Relaxed point defects in CdIn4Sb4Se (R3m)

Each is one defect in a periodic cell, named by the atoms that it adds and removes. Nearby atoms may have rearranged, and its site needn't be the most stable one. Unless it was free, the lattice is the bulk crystal's, which may come from another functional.

One interstitial Br atom (BrCd7In28Sb28Se7, charge -1), relaxed in r2SCAN+rVV10:
71
Lattice="-9.1406 -7.916 0 2.2851 -11.874 0 0 -2.6387 18.5299" pbc="T T T"
Cd -6.746 -12.353 0.045
Cd -2.28 -11.874 0.018
Cd -0.492 -7.881 0.04
Cd -1.9 -3.576 0.051
Br -6.78 -6.553 0.662
Se -7.361 -16.824 0.859
Se -4.405 -13.351 0.929
Se 0.065 -12.943 0.939
Se -7.113 -9.863 0.866
Se -2.589 -9.309 0.926
Se -0.009 -5.345 0.875
Se -3.912 -5.013 0.907
In -6.965 -17.122 3.392
In -6.902 -9.298 3.394
In -4.515 -5.218 3.415
In -0.023 -5.281 3.498
In -4.572 -13.216 3.559
In -0.032 -13.157 3.565
In -2.357 -9.246 3.552
Sb -6.872 -6.593 4.223
Sb -6.875 -14.529 4.447
Sb -2.282 -14.522 4.505
Sb -4.63 -10.577 4.462
Sb -0.036 -10.532 4.487
Sb -2.298 -6.61 4.458
Sb -0.028 -2.651 4.452
In -4.598 -18.472 7.074
In -6.881 -14.509 7.27
In -2.315 -14.508 7.326
In -4.607 -10.551 7.279
In -0.032 -10.549 7.304
In -2.301 -6.61 7.279
In -0.038 -2.638 7.27
Sb -6.842 -19.783 8.18
Sb -4.598 -15.887 8.19
Sb -6.881 -11.883 8.229
Sb -4.619 -7.905 8.181
Sb -2.296 -3.978 8.238
Sb -2.316 -11.87 8.253
Sb -0.009 -7.921 8.262
In -6.85 -19.798 11.013
In -4.604 -15.877 11.023
In -4.602 -7.914 11.014
In -6.863 -11.872 11.053
In -2.312 -11.857 11.079
In -0.014 -7.923 11.092
In -2.279 -3.962 11.06
Sb -6.866 -17.196 12.033
Sb -2.282 -17.162 11.971
Sb -4.58 -13.244 11.965
Sb 0.001 -13.194 11.974
Sb -6.856 -9.246 12.01
Sb -2.32 -9.224 12.029
Sb 0.014 -5.286 12.028
In -2.278 -17.157 14.795
In -4.582 -13.23 14.79
In -0.004 -13.195 14.806
In -6.885 -17.173 14.877
In -6.862 -9.245 14.855
In -2.296 -9.212 14.876
In 0.011 -5.302 14.861
Sb -4.542 -18.478 15.775
Sb -6.833 -14.56 15.812
Sb -2.278 -14.532 15.765
Sb -4.573 -10.611 15.762
Sb -0.039 -10.583 15.809
Sb -2.272 -6.573 15.824
Sb -0.006 -2.654 15.779
Cd -3.84 -18.443 18.449
Cd -4.995 -11.158 18.441
Cd 2.104 -14.068 18.505

One interstitial Br atom (BrCd7In28Sb28Se7, charge +1), relaxed in r2SCAN+rVV10:
71
Lattice="-9.1406 -7.916 0 2.2851 -11.874 0 0 -2.6387 18.5299" pbc="T T T"
Cd -6.796 -11.879 0.005
Cd -2.134 -11.665 0.048
Cd -4.715 -7.833 -0.001
Cd -2.11 -3.936 0.044
Cd -3.961 -15.392 0.347
Se -0.027 -13.236 0.893
Se -6.868 -9.259 0.904
Se -2.421 -9.101 0.905
Se -4.325 -5.244 0.936
Se 0.104 -5.247 0.931
Se -4.406 -12.899 0.966
Br 1.374 -9.727 1.264
In -0.036 -13.172 3.519
In -6.92 -9.24 3.538
In -2.348 -9.189 3.528
In -4.561 -13.121 3.594
In -4.572 -5.228 3.552
In -0.058 -5.241 3.555
In -6.999 -17.194 3.836
Sb -6.875 -14.485 4.39
Sb -6.867 -6.593 4.402
Sb -2.299 -14.493 4.489
Sb -4.611 -10.502 4.505
Sb -2.316 -6.581 4.484
Sb -0.053 -2.624 4.487
Sb -0.165 -10.604 4.598
In -6.888 -14.535 7.231
In -4.627 -18.459 7.252
In -2.336 -14.507 7.318
In -4.632 -10.509 7.332
In -2.347 -6.563 7.301
In -0.076 -2.631 7.324
In -0.125 -10.58 7.405
Sb -6.904 -19.782 8.215
Sb -4.609 -15.847 8.236
Sb -6.905 -11.911 8.163
Sb -0.051 -7.906 8.183
Sb -2.394 -11.9 8.302
Sb -4.622 -7.877 8.251
Sb -2.344 -3.957 8.286
In -6.914 -19.804 11.037
In -6.909 -11.969 10.97
In -0.09 -7.904 10.99
In -4.611 -15.847 11.073
In -2.364 -11.884 11.114
In -4.629 -7.895 11.079
In -2.372 -3.978 11.119
Sb -6.9 -9.329 11.841
Sb -6.943 -17.149 11.901
Sb -4.628 -13.227 12.032
Sb -0.048 -13.203 12.004
Sb -2.335 -9.238 11.985
Sb -0.049 -5.306 11.984
Sb -2.355 -17.175 12.124
In -6.86 -9.377 14.629
In -6.953 -17.077 14.702
In -0.027 -13.201 14.82
In -2.284 -9.256 14.802
In -0.013 -5.271 14.799
In -4.602 -13.179 14.856
In -2.213 -17.136 14.981
Sb -4.651 -18.553 15.384
Sb -0.008 -2.655 15.726
Sb -6.868 -14.517 15.781
Sb -2.298 -14.484 15.826
Sb 0.007 -10.569 15.756
Sb -4.578 -10.537 15.77
Sb -2.223 -6.648 15.815
Se -5.728 -19.285 17.601
Cd -0.269 -10.376 18.482
Cd -0.001 -2.902 18.461
